Relaxed structures from a DFT study of interstitial W in In3AlAs4 (P-43m)

They can include metastable forms and reference structures, such as a clean host or a free molecule. Learned potentials proposed many of the starting structures, and made any amorphous part.

A periodic cell (Al6As24In18W, charge +3, atomic moments summing to 0.7 μB), relaxed in r2SCAN+rVV10:
49
Lattice="-5.9727 -5.9727 5.9727 -5.9727 5.9727 5.9727 -5.9727 0 -11.9455" pbc="T T T"
As -7.386 1.401 -7.495
In -8.927 2.952 -6.091
Al -6.017 0.014 -5.996
In -8.989 -2.893 -5.905
Al -11.973 0.029 -5.935
As -10.618 -4.76 -4.779
As -13.334 -1.503 -4.551
As -10.467 1.448 -4.574
As -4.581 1.457 -4.617
As -7.361 -1.432 -4.523
In -11.784 3.138 -3.116
In -11.856 -3.018 -2.994
In -8.891 0.048 -3.017
In -3.115 -0.013 -3.028
In -5.805 2.877 -2.825
As -10.427 -1.426 -1.498
As -13.328 1.464 -1.466
As -4.578 -1.424 -1.394
As -7.411 1.441 -1.39
As -10.487 4.587 -1.407
As -16.605 -1.166 -1.17
In -8.933 -2.935 0.033
W -14.651 0.006 0
Al -11.765 -0.021 -0.015
Al -5.997 0.002 0.042
Al -0.531 0.022 0.027
In -8.927 3.016 0.029
As -10.47 1.455 1.439
As -1.647 -1.517 1.533
As -13.253 -1.422 1.458
As -7.369 -1.441 1.485
As -4.569 1.472 1.459
As -7.418 4.578 1.489
In -5.99 -3.031 3.041
In -8.889 0.043 2.988
In -3.116 0 3.042
In -11.913 2.982 3.001
In -5.99 3.004 3.01
In -14.901 0.074 3.053
As -7.632 -4.468 4.472
As -10.532 -1.306 4.546
As -4.62 -1.441 4.603
As -13.367 1.492 4.572
As -7.395 1.484 4.606
In -9.059 -2.916 5.973
Al -12.012 0.01 6.003
In -9.077 2.917 5.99
As -10.564 1.367 7.463
In -8.959 -0.117 8.891

A periodic cell (Al6As24In18W, charge +3, atomic moments summing to 2.3 μB), relaxed in r2SCAN+rVV10:
49
Lattice="-5.9727 -5.9727 5.9727 -5.9727 5.9727 5.9727 -5.9727 0 -11.9455" pbc="T T T"
As -7.384 1.402 -7.437
In -8.942 -2.853 -5.993
In -8.981 2.868 -6.011
Al -6.011 0.011 -5.937
As -10.544 -4.605 -4.568
As -4.549 1.437 -4.568
As -7.398 -1.421 -4.498
As -10.513 1.396 -4.514
In -11.857 3.098 -3.107
In -5.959 -2.978 -2.973
In -8.935 0.012 -2.955
In -3.041 0.003 -2.969
In -11.989 -2.903 -2.925
In -5.842 2.9 -2.864
As -13.349 1.461 -1.458
As -16.524 -1.377 -1.379
As -10.484 -1.422 -1.416
As -4.574 -1.415 -1.414
As -7.416 1.446 -1.399
As -10.567 4.512 -1.356
In -8.948 -2.962 0.041
W -14.849 -0.004 0.025
Al -11.85 0.038 0
Al -5.99 0.002 0.021
Al -0.18 -0.007 0.016
In -8.949 2.981 0.039
As -4.545 1.446 1.426
As -7.443 4.602 1.432
As -13.354 -1.401 1.465
As -7.4 -1.418 1.457
As -1.535 -1.442 1.457
As -10.5 1.45 1.468
In -6.066 2.958 2.884
In -6.004 -2.987 3
In -8.923 0.027 2.995
In -3.048 0.015 3.004
In -14.947 -0.005 3.179
As -7.454 -4.525 4.525
As -4.593 -1.416 4.543
As -10.51 -1.361 4.555
As -13.363 1.478 4.573
As -7.397 1.482 4.572
In -8.997 -2.983 5.951
Al -11.968 0.012 5.985
Al -5.984 0.029 5.964
In -9.019 2.981 5.959
As -7.39 -1.452 7.354
As -10.558 1.448 7.412
In -8.942 0.005 8.824

A periodic cell (Al6As24In18W, charge +5, atomic moments summing to 0.8 μB), relaxed in r2SCAN+rVV10:
49
Lattice="-5.9727 -5.9727 5.9727 -5.9727 5.9727 5.9727 -5.9727 0 -11.9455" pbc="T T T"
As -7.374 1.378 -7.453
In -8.986 2.787 -5.999
In -8.997 -2.747 -5.928
Al -5.992 0.023 -5.931
As -10.501 -4.618 -4.608
As -4.544 1.458 -4.577
As -7.358 -1.409 -4.484
As -10.552 1.381 -4.483
In -11.848 3.167 -3.142
In -8.906 0.029 -2.962
In -3.051 0.003 -2.975
In -12.03 -2.834 -2.845
In -5.811 2.857 -2.82
As -10.426 -1.419 -1.416
As -4.577 -1.413 -1.428
As -13.419 1.401 -1.386
As -7.42 1.446 -1.388
As -16.476 -1.339 -1.33
As -10.571 4.497 -1.339
W -14.856 0.017 0.011
Al -11.771 0.024 0.017
Al -5.983 -0.005 0.011
Al -0.222 0.025 0.006
In -8.912 -2.972 0.05
In -8.926 2.987 0.054
As -13.424 -1.38 1.407
As -7.381 -1.416 1.45
As -1.556 -1.428 1.44
As -4.537 1.447 1.408
As -10.475 1.451 1.479
As -7.426 4.606 1.457
In -6.119 2.876 2.854
In -6.011 -2.995 2.986
In -8.903 0.004 2.993
In -3.061 0.024 2.987
In -11.913 2.979 3.003
In -14.973 0.028 3.231
As -7.465 -4.513 4.502
As -10.508 -1.358 4.54
As -4.612 -1.405 4.515
As -13.337 1.47 4.576
As -7.413 1.468 4.591
In -9.006 -2.985 5.932
In -9.029 2.99 5.94
Al -11.962 -0.012 5.983
Al -5.986 0.03 5.957
As -7.368 -1.48 7.335
As -10.569 1.457 7.389
In -8.995 -0.051 8.744

A periodic cell (Al6As24In18W, charge +5, atomic moments summing to 0.8 μB), relaxed in r2SCAN+rVV10:
49
Lattice="-5.9727 -5.9727 5.9727 -5.9727 5.9727 5.9727 -5.9727 0 -11.9455" pbc="T T T"
As -7.315 1.383 -7.475
As -10.575 4.466 -7.341
In -8.71 2.965 -5.983
In -8.994 -2.967 -5.928
Al -5.949 -0.001 -5.95
As -7.419 -1.405 -4.58
As -4.544 1.449 -4.557
As -10.58 1.497 -4.604
As -13.358 4.479 -4.554
As -10.504 -4.547 -4.533
In -11.901 -2.966 -3.02
In -6.051 -2.989 -2.983
In -3.043 0.012 -2.995
In -8.798 -0.108 -2.829
In -11.966 2.943 -2.73
As -4.621 -1.397 -1.473
As -10.553 -1.4 -1.443
As -13.477 1.367 -1.355
As -7.379 1.496 -1.405
As -10.484 4.57 -1.409
In -8.984 -2.965 -0.01
Al -11.954 -0.011 0.012
Al -6.029 -0.008 -0.007
In -8.976 2.972 0
As -7.426 -1.407 1.44
As -4.517 1.391 1.357
As -10.591 1.5 1.396
As -7.481 4.588 1.402
As -13.347 -1.407 1.484
In -5.995 2.989 2.74
In -9.168 -0.096 2.824
In -11.904 -2.993 2.986
In -6.074 -2.975 3.013
In -14.939 0.007 2.983
In -3.152 0.12 3.134
As -7.464 -4.56 4.529
As -4.575 -1.49 4.543
As -13.429 1.449 4.536
As -10.542 -1.4 4.574
As -7.404 1.486 4.579
In -8.974 -2.974 5.918
Al -12.021 0.009 5.932
Al -5.995 -5.845 5.971
Al -6.001 -0.121 5.975
In -9.242 2.997 6.001
W -6.037 2.988 5.971
As -7.436 -1.488 7.399
As -10.654 1.394 7.456
In -8.869 0.114 8.801

A periodic cell (Al6As24In18W, charge +4, atomic moments summing to 1.6 μB), relaxed in r2SCAN+rVV10:
49
Lattice="-5.9727 -5.9727 5.9727 -5.9727 5.9727 5.9727 -5.9727 0 -11.9455" pbc="T T T"
As -7.39 -1.356 -10.495
W -6.076 0.075 -8.946
As -7.424 1.415 -7.373
In -8.84 -2.832 -6.04
Al -5.95 0.017 -5.861
In -9.1 3.173 -5.912
As -10.478 1.419 -4.582
As -10.477 -4.595 -4.496
As -7.369 -1.409 -4.477
As -4.489 1.453 -4.541
In -5.905 -2.945 -2.95
In -11.891 -2.798 -3.046
In -8.94 0.037 -2.978
In -2.97 0.022 -2.977
In -11.91 2.856 -2.962
As -7.375 1.461 -1.477
As -10.501 4.668 -1.529
As -10.473 -1.385 -1.421
As -4.527 -1.344 -1.406
As -13.407 1.422 -1.401
In -8.947 -2.949 0.013
Al -11.895 0.047 -0.022
Al -6.009 0.028 0.007
In -8.829 2.915 0.088
As -13.261 -1.47 1.356
As -7.421 -1.381 1.432
As -10.524 1.485 1.42
As -4.593 1.5 1.4
As -7.411 4.616 1.412
In -11.875 -2.986 2.987
In -6.044 -2.964 2.967
In -14.616 0.026 2.967
In -8.961 0.043 2.982
In -3.251 0.005 3.004
In -6.03 3.021 2.961
As -7.448 -4.48 4.543
As -10.519 -1.377 4.523
As -7.403 1.481 4.548
As -4.646 -1.462 4.608
As -13.305 1.517 4.592
Al -5.987 -5.893 5.872
In -8.999 -2.94 5.947
In -9.111 2.895 5.882
Al -11.914 0.026 5.973
Al -6.027 0.048 5.991
As -7.454 -1.392 7.383
As -10.549 1.452 7.459
In -8.968 0.034 8.948
As -10.567 -1.373 10.451

A periodic cell (Al6As24In18W, charge +3, atomic moments summing to 2.5 μB), relaxed in r2SCAN+rVV10:
49
Lattice="-5.9727 -5.9727 5.9727 -5.9727 5.9727 5.9727 -5.9727 0 -11.9455" pbc="T T T"
As -7.552 1.43 -7.448
In -8.925 -2.934 -5.991
Al -6.035 -0.004 -6.009
In -8.739 3.184 -5.825
As -10.458 1.427 -4.681
As -10.522 -4.516 -4.619
As -7.371 -1.439 -4.56
As -4.606 1.473 -4.622
In -11.949 -3.006 -3.005
In -5.947 -2.962 -2.992
In -8.902 -0.03 -3.023
In -3.064 0.087 -3.019
In -11.919 2.95 -3.031
As -10.534 -1.403 -1.487
As -13.383 1.442 -1.466
As -10.56 4.58 -1.504
As -4.531 -1.388 -1.434
As -7.399 1.457 -1.448
In -8.986 -2.973 -0.057
In -9.017 2.997 -0.084
Al -6.006 -0.002 0.008
Al -11.892 0.069 -0.041
As -7.543 4.701 1.271
As -7.422 -1.447 1.373
As -10.475 1.466 1.437
As -13.246 -1.276 1.536
As -4.59 1.451 1.541
In -2.831 -0.162 2.735
In -6.186 3.208 2.785
In -6.001 -2.934 2.943
In -8.922 -0.034 2.929
In -11.892 -2.976 3.016
In -14.965 0.081 2.98
As -7.395 -4.532 4.502
As -4.533 -1.314 4.505
As -7.291 1.42 4.495
As -13.372 1.477 4.51
W -4.499 1.488 4.468
As -4.526 4.411 4.503
As -10.465 -1.403 4.56
Al -11.917 0.068 5.917
In -8.972 2.954 5.908
In -8.965 -3.019 5.971
Al -6.063 -0.108 6.064
As -7.283 4.438 7.238
As -7.462 -1.486 7.442
As -10.506 1.449 7.409
In -8.965 0.001 8.948
Al -11.91 0.009 11.859

A periodic cell (Al6As24In18W, charge +3, atomic moments summing to 0.8 μB), relaxed in r2SCAN+rVV10:
49
Lattice="-5.9727 -5.9727 5.9727 -5.9727 5.9727 5.9727 -5.9727 0 -11.9455" pbc="T T T"
As -7.553 1.437 -7.443
In -8.931 -2.941 -5.986
Al -6.036 -0.001 -6.008
Al -12.018 -0.113 -5.886
In -8.763 3.187 -5.833
As -10.455 1.422 -4.68
As -10.525 -4.52 -4.608
As -7.375 -1.439 -4.562
As -4.598 1.466 -4.621
In -11.952 -2.999 -3.005
In -5.944 -2.961 -2.999
In -8.901 -0.034 -3.017
In -3.053 0.079 -3.019
In -11.919 2.953 -3.035
As -10.536 -1.402 -1.484
As -13.38 1.444 -1.465
As -10.563 4.579 -1.5
As -4.532 -1.387 -1.438
As -7.395 1.457 -1.45
In -8.989 -2.971 -0.057
In -9.018 2.99 -0.086
Al -6.001 0.001 0.008
Al -11.896 0.067 -0.038
As -7.537 4.697 1.263
As -7.42 -1.444 1.369
As -10.473 1.459 1.439
As -13.255 -1.285 1.531
As -4.577 1.442 1.543
In -2.84 -0.168 2.783
In -6.157 3.215 2.766
In -5.998 -2.938 2.932
In -8.915 -0.035 2.937
In -11.891 -2.979 3.006
In -14.963 0.076 2.987
As -7.395 -4.53 4.499
As -4.541 -1.333 4.509
As -7.276 1.427 4.487
As -13.37 1.483 4.508
W -4.535 1.493 4.474
As -4.534 4.422 4.505
As -10.469 -1.405 4.553
Al -11.914 0.071 5.91
In -8.967 2.965 5.904
In -8.967 -3.016 5.967
As -7.296 4.452 7.25
As -7.462 -1.479 7.437
As -10.498 1.448 7.4
In -8.963 0.001 8.953
Al -11.918 0.014 11.865

A periodic cell (Al6As24In18W, charge +2, atomic moments summing to 2.9 μB), relaxed in r2SCAN+rVV10:
49
Lattice="-5.9727 -5.9727 5.9727 -5.9727 5.9727 5.9727 -5.9727 0 -11.9455" pbc="T T T"
As -7.463 1.43 -7.444
In -9.021 -2.969 -6.02
Al -6.036 0.012 -6.049
W -3.179 0.069 -6.012
In -9.01 2.975 -6.012
As -10.58 -4.51 -4.586
As -7.454 -1.417 -4.605
As -10.541 1.401 -4.599
As -4.635 1.475 -4.479
In -6.007 -2.946 -3.084
In -12.11 2.835 -3.115
In -12.018 -2.997 -3.015
In -9.008 -0.013 -3.036
In -3.014 -0.042 -2.891
In -6.123 3.067 -2.856
As -10.587 -1.418 -1.493
As -10.603 4.458 -1.515
As -4.633 -1.473 -1.423
As -13.447 1.402 -1.417
As -7.468 1.37 -1.438
In -9.04 -2.858 -0.01
Al -11.983 -0.009 -0.029
Al -6.016 -0.009 0.007
Al -0.036 -0.02 -0.012
In -9.025 2.882 -0.001
As -13.402 -1.456 1.388
As -7.432 -1.431 1.439
As -1.483 -1.419 1.413
As -10.582 1.381 1.443
As -4.586 1.421 1.404
As -7.434 4.526 1.411
In -15.041 -0.041 2.844
In -6.017 -3.01 2.977
In -8.99 -0.011 2.983
In -3.048 -0.013 2.97
In -5.978 2.914 3.031
As -7.434 -4.547 4.546
As -4.607 -1.436 4.506
As -7.467 1.415 4.546
As -4.589 4.542 4.528
As -10.52 -1.438 4.554
As -13.399 1.393 4.57
Al -6.023 -0.026 5.943
In -8.986 -3.006 5.981
Al -11.901 -0.011 6.005
In -9.002 2.979 5.966
As -7.446 -1.432 7.385
As -10.534 1.438 7.421
In -9 -0.03 8.944

A periodic cell (Al6As24In18W, charge +2, atomic moments summing to 3.1 μB), relaxed in r2SCAN+rVV10:
49
Lattice="-5.9727 -5.9727 5.9727 -5.9727 5.9727 5.9727 -5.9727 0 -11.9455" pbc="T T T"
As -7.532 -1.566 -10.366
As -7.428 1.412 -7.439
In -8.697 -3.057 -5.985
Al -5.979 0.008 -5.996
In -8.925 3.038 -6.013
As -10.546 -4.581 -4.672
As -10.469 1.408 -4.634
As -7.371 -1.411 -4.522
As -4.586 1.412 -4.503
In -11.971 -3.026 -3.053
In -5.972 -2.977 -2.951
In -3.063 -0.06 -2.958
In -8.969 0.001 -3.004
In -11.787 2.988 -3.028
In -5.997 2.999 -2.966
In -14.706 0.016 -2.915
As -10.506 -1.499 -1.505
As -10.474 4.601 -1.462
As -13.088 1.395 -1.417
As -7.427 1.433 -1.445
As -4.572 -1.463 -1.334
In -9.037 -3.09 -0.057
Al -11.806 -0.088 0.042
Al -6.016 0.025 0.007
In -8.993 2.973 -0.022
Al -0.224 -0.162 0.168
As -7.662 -1.295 1.31
As -13.338 -1.433 1.406
As -4.63 1.387 1.539
As -10.516 1.452 1.465
As -7.489 4.512 1.461
In -6.313 -2.778 2.808
In -14.871 0.01 2.934
In -6.053 3.023 3.03
In -3.081 -0.07 3.079
In -9.034 0.069 3.099
W -4.834 -4.482 4.487
As -7.501 -4.565 4.602
As -4.62 -1.645 4.588
As -10.572 -1.421 4.609
As -13.348 1.413 4.561
As -7.414 1.425 4.629
In -9.097 -3.025 6.048
Al -5.993 -0.067 5.994
Al -12.014 -0.039 6.071
In -9.06 2.886 6.083
As -7.455 -1.48 7.381
As -10.637 1.394 7.634
As -10.592 -1.31 10.549

A periodic cell (Al6As24In18W, charge +1, atomic moments summing to 2.3 μB), relaxed in r2SCAN+rVV10:
49
Lattice="-5.9727 -5.9727 5.9727 -5.9727 5.9727 5.9727 -5.9727 0 -11.9455" pbc="T T T"
As -7.383 -1.401 -10.503
In -8.938 0.018 -8.945
As -10.479 -1.415 -7.387
As -7.385 1.458 -7.391
Al -11.887 0.018 -5.951
Al -5.948 0.044 -5.974
In -8.914 3.039 -5.96
In -8.893 -2.932 -5.949
As -10.496 -4.515 -4.596
As -13.334 -1.39 -4.534
As -7.381 -1.341 -4.515
As -10.48 1.481 -4.541
In -11.946 -3.027 -3.031
In -14.925 -0.002 -2.987
In -8.978 0.048 -2.97
In -2.945 0.044 -3.016
In -5.928 2.832 -3.016
In -11.993 2.94 -3
In -5.966 -2.851 -2.93
As -10.54 -1.451 -1.512
As -16.463 -1.397 -1.402
As -4.505 -1.322 -1.41
As -13.399 1.424 -1.415
As -7.402 1.43 -1.393
As -10.604 4.476 -1.407
Al -11.923 -0.014 -0.077
In -8.903 -2.829 -0.039
Al -5.92 0.068 0.036
In -8.838 3.142 -0.03
As -10.252 1.245 1.169
As -10.405 -4.516 1.341
As -7.271 -1.446 1.444
As -4.494 1.482 1.45
As -13.279 -1.365 1.536
As -7.302 4.535 1.523
In -5.884 -3.017 3.008
In -15.109 -0.054 2.981
In -8.767 -0.016 3.005
W -11.764 0.469 2.995
In -5.912 2.958 3.062
As -7.381 -4.514 4.532
As -10.533 -1.43 4.478
As -7.365 1.455 4.611
As -13.57 1.203 4.706
Al -5.973 -5.955 5.969
In -8.89 -2.96 6.001
Al -11.911 0.002 6.031
In -8.951 3.051 5.964
As -10.454 1.443 7.381

A periodic cell (Al6As24In18W), relaxed in r2SCAN+rVV10:
49
Lattice="-5.9727 -5.9727 5.9727 -5.9727 5.9727 5.9727 -5.9727 0 -11.9455" pbc="T T T"
As -7.395 1.395 -7.406
In -8.983 2.953 -6.017
In -8.998 -3.019 -5.943
Al -6.025 -0.037 -5.935
As -10.531 1.417 -4.552
As -4.558 1.389 -4.583
As -10.585 -4.571 -4.527
As -7.446 -1.458 -4.533
In -12.06 -2.889 -3.098
In -6.03 -3.011 -2.985
In -8.992 -0.037 -2.986
In -2.993 -0.031 -3.028
In -11.951 3.001 -3.006
In -5.964 2.951 -3.019
W -10.508 -4.531 -1.466
As -4.571 -1.441 -1.457
As -7.424 1.417 -1.456
As -10.563 -1.453 -1.428
As -13.4 1.441 -1.439
As -10.563 4.569 -1.413
Al -11.96 0.01 -0.03
Al -5.977 0.01 -0.035
Al -0.044 -0.023 0.005
In -8.972 2.994 -0.032
In -8.878 -2.893 0.072
As -13.347 -1.491 1.355
As -10.547 1.44 1.411
As -4.544 1.406 1.421
As -7.411 4.505 1.425
As -7.369 -1.379 1.479
In -14.867 -0.114 2.873
In -5.969 -3.005 3.005
In -9.015 0.015 2.984
In -2.969 -0.028 2.967
In -5.974 2.964 2.972
As -7.428 -4.567 4.524
As -10.561 -1.43 4.531
As -4.543 -1.435 4.544
As -13.43 1.393 4.548
As -7.425 1.426 4.523
As -4.574 4.538 4.537
In -9.006 -3.016 5.921
Al -5.981 0.01 5.944
In -9.003 2.966 5.948
Al -12.002 -0.017 5.973
As -7.494 -1.381 7.332
As -10.555 1.417 7.388
As -7.435 4.504 7.372
In -9 0.018 8.973

A periodic cell (Al6As24In18W), relaxed in r2SCAN+rVV10:
49
Lattice="-5.9727 -5.9727 5.9727 -5.9727 5.9727 5.9727 -5.9727 0 -11.9455" pbc="T T T"
As -7.374 1.353 -7.54
As -10.373 -1.492 -7.25
In -9.041 2.68 -6.051
Al -11.943 -0.078 -5.961
Al -5.898 0.08 -6.048
In -8.655 -2.927 -5.695
As -10.818 -4.7 -4.713
As -10.62 1.366 -4.465
As -7.227 -1.214 -4.435
In -3.071 0.029 -3.089
In -11.848 -2.978 -2.958
In -5.884 -2.909 -2.937
In -8.964 0.056 -2.924
In -11.861 3.126 -2.933
As -13.407 1.292 -1.68
As -10.347 4.702 -1.485
As -10.522 -1.35 -1.353
As -4.475 -1.37 -1.377
As -7.387 1.471 -1.39
As -7.275 -4.368 -1.25
As -16.376 -1.344 -1.327
Al -0.266 -0.115 -0.093
Al -5.966 0.02 0.038
In -8.947 3.043 -0.008
In -8.943 -2.861 0.092
Al -12.024 0.128 0.114
W -14.657 0.364 0.335
As -13.466 -1.677 1.236
As -10.552 -4.432 1.403
As -7.317 -1.409 1.531
As -4.559 1.437 1.471
As -10.48 1.487 1.454
As -7.406 4.548 1.461
In -11.946 -2.91 3.041
In -3.025 -0.087 2.953
In -8.897 0.058 2.99
In -14.638 0.323 3.009
In -5.925 3.047 3.048
In -5.893 -2.97 3.131
As -7.497 -4.567 4.431
As -10.49 -1.354 4.559
As -7.346 1.426 4.577
In -9.006 -3.065 5.921
Al -11.96 -0.01 6.022
In -9.011 2.881 5.962
As -7.372 -1.591 7.32
As -10.595 1.429 7.422
As -7.497 4.409 7.393
In -8.969 -0.103 8.715

A periodic cell (Al6As24In18W, atomic moments summing to 1.4 μB), relaxed in r2SCAN+rVV10:
49
Lattice="-5.9727 -5.9727 5.9727 -5.9727 5.9727 5.9727 -5.9727 0 -11.9455" pbc="T T T"
Al -6.008 -0.005 -11.905
In -8.923 -0.023 -8.971
As -7.325 1.438 -7.451
As -10.466 -1.445 -7.373
As -10.536 4.54 -7.375
In -8.968 2.913 -6.01
In -8.996 -3.081 -5.9
Al -6.033 -0.065 -5.927
As -4.507 1.43 -4.631
As -7.459 -1.485 -4.522
As -10.515 1.382 -4.535
As -10.632 -4.535 -4.411
In -12.224 -2.804 -3.21
In -2.978 -0.033 -3.037
In -11.969 2.938 -3
In -5.984 2.903 -3.029
In -9.053 -0.139 -2.943
W -10.529 -4.542 -1.467
As -4.571 -1.447 -1.479
As -7.448 1.37 -1.474
As -7.505 -4.531 -1.381
As -10.583 -1.697 -1.429
As -13.399 1.383 -1.423
As -10.598 4.534 -1.432
Al -11.93 -0.091 -0.063
Al -5.928 0.049 -0.039
In -8.977 2.97 -0.049
In -8.775 -2.848 0.212
As -13.345 -1.527 1.351
As -10.556 1.405 1.381
As -4.497 1.44 1.417
As -7.414 4.504 1.391
As -7.277 -1.248 1.561
In -14.859 -0.131 2.889
In -5.948 -2.976 3.024
In -9.013 0.062 3.019
In -12.007 2.931 2.975
In -5.956 3.004 2.951
As -7.419 -4.558 4.532
As -10.594 -1.421 4.492
As -7.403 1.486 4.511
In -9.011 -2.962 5.887
Al -5.959 0.049 5.894
Al -12.011 -0.008 5.959
In -8.989 2.995 5.952
As -7.585 -1.222 7.209
As -10.577 1.448 7.366
As -7.417 4.501 7.396
In -9.054 0.044 8.967

A periodic cell (Al6As24In18W, charge +2, atomic moments summing to 3.1 μB), relaxed in r2SCAN+rVV10:
49
Lattice="-5.9727 -5.9727 5.9727 -5.9727 5.9727 5.9727 -5.9727 0 -11.9455" pbc="T T T"
In -8.692 0.052 -8.948
As -7.079 1.437 -7.448
In -8.884 -2.898 -6.072
Al -5.799 -0.048 -5.986
In -8.662 2.963 -6.048
As -10.431 -4.528 -4.693
As -10.501 1.425 -4.728
As -7.326 -1.399 -4.623
In -11.748 -2.948 -3.088
In -8.859 0.041 -3.092
In -11.93 2.979 -3.109
In -5.962 -2.943 -3.021
In -3.029 0.102 -2.93
As -10.473 4.511 -1.559
As -10.439 -1.337 -1.517
As -13.361 1.446 -1.523
As -7.341 1.448 -1.465
As -4.568 -1.386 -1.418
In -8.958 -2.963 -0.075
Al -11.912 0.044 -0.077
In -8.999 2.923 -0.111
Al -6.007 -0.006 0.046
As -7.622 4.71 1.262
As -10.481 -4.484 1.411
As -13.308 -1.373 1.397
As -7.455 -1.426 1.41
As -10.519 1.449 1.414
As -4.632 1.428 1.607
In -6.284 3.219 2.767
In -14.909 0.038 2.915
In -11.912 -2.942 2.967
In -6.021 -2.914 2.981
In -9.002 -0.025 2.964
W -4.79 1.507 4.437
As -4.583 -1.273 4.524
As -13.367 1.467 4.476
As -4.587 4.365 4.53
As -7.383 -4.515 4.576
As -10.513 -1.428 4.586
As -7.468 1.444 4.551
Al -11.954 0.061 5.93
Al -5.958 5.943 5.94
In -9.028 -3.051 6.029
In -9.066 2.987 5.995
Al -6.161 -0.12 6.095
As -7.416 4.525 7.327
As -7.498 -1.53 7.497
As -10.569 1.425 7.461
In -9.019 -0.036 8.997

A periodic cell (Al12As48In36W, charge +4, atomic moments summing to 1.6 μB), relaxed in r2SCAN+rVV10:
97
Lattice="5.9727 11.9455 5.9727 5.9727 5.9727 -11.9455 -5.9727 11.9455 -5.9727" pbc="T T T"
In 2.968 17.925 -14.701
As 4.491 13.341 -13.35
As 1.382 16.43 -13.324
As 4.554 25.341 -13.331
Al 5.985 11.965 -11.922
In 2.995 14.926 -11.895
Al 0.008 17.933 -11.925
Al 5.979 17.901 -11.905
In 3.004 20.893 -11.894
As 4.543 10.509 -10.549
As 1.426 13.332 -10.497
As -1.49 16.523 -10.542
As 4.546 16.482 -10.497
As 1.433 19.335 -10.503
As 4.556 22.463 -10.505
As 7.354 25.285 -10.489
In 0.097 15.071 -9.09
In 0.023 8.957 -8.966
In 2.988 17.912 -8.953
In 0.019 20.904 -8.956
In 5.97 20.889 -8.963
In 2.99 23.89 -8.969
In 8.947 23.851 -8.967
In 5.941 26.874 -8.965
In 3.023 11.948 -8.938
In 5.979 14.934 -8.949
In 8.927 17.919 -8.948
In 5.89 9.108 -8.827
As 4.556 7.37 -7.422
As 1.467 10.486 -7.416
As 7.473 10.541 -7.363
As -1.436 13.342 -7.378
As 4.576 13.362 -7.4
As 1.437 16.47 -7.367
As 7.389 16.496 -7.398
As 4.545 19.336 -7.408
As 10.493 19.365 -7.415
As 1.439 22.467 -7.413
As 7.392 22.453 -7.405
As 4.541 25.314 -7.409
In 3.036 8.964 -5.967
Al 0.146 11.932 -5.972
W -2.989 11.966 -5.979
Al 5.991 11.951 -5.956
In 3.029 14.91 -5.977
In 8.922 14.945 -5.973
In -2.965 15.145 -5.975
Al 0.007 17.932 -5.987
Al 5.96 17.914 -5.976
Al 11.813 17.923 -5.971
In 2.996 20.91 -6.021
In 8.929 20.9 -5.976
Al 5.978 23.897 -6.003
As 1.423 7.421 -4.579
As -1.466 10.549 -4.573
As 4.556 16.477 -4.552
As 1.491 19.325 -4.574
As 7.387 19.347 -4.558
As 4.588 22.43 -4.582
As 4.577 10.509 -4.545
As -4.516 13.348 -4.55
As 1.463 13.379 -4.531
As 7.411 13.374 -4.537
As -1.376 16.53 -4.494
As 10.489 16.482 -4.531
In 2.974 23.896 -3.212
In -0.105 20.762 -3.132
In 2.986 6.022 -2.975
In 3.031 11.939 -3
In 0.033 14.922 -2.981
In 5.973 14.923 -2.993
In 2.992 17.869 -2.997
In 8.926 17.932 -3.002
In 0.113 8.837 -2.83
As 1.389 4.577 -1.465
As 4.59 19.301 -1.477
As 4.555 7.417 -1.424
As 1.45 10.555 -1.422
As -1.377 13.401 -1.386
As 4.548 13.374 -1.433
As 1.441 16.477 -1.425
As 7.397 16.494 -1.444
As 1.468 22.499 -1.399
In 8.957 14.938 -0.053
In 3.002 8.962 0.008
Al 5.976 11.935 -0.038
In 2.989 14.913 -0.004
Al 0 17.878 -0.012
Al 5.978 17.885 0.004
In 3.015 20.685 0.014
As 1.437 7.42 1.431
As 4.548 10.56 1.439
As 1.433 13.374 1.428
As 7.355 13.424 1.378
As 4.536 16.485 1.419
In 2.993 6.018 2.992
In 5.945 14.935 2.979
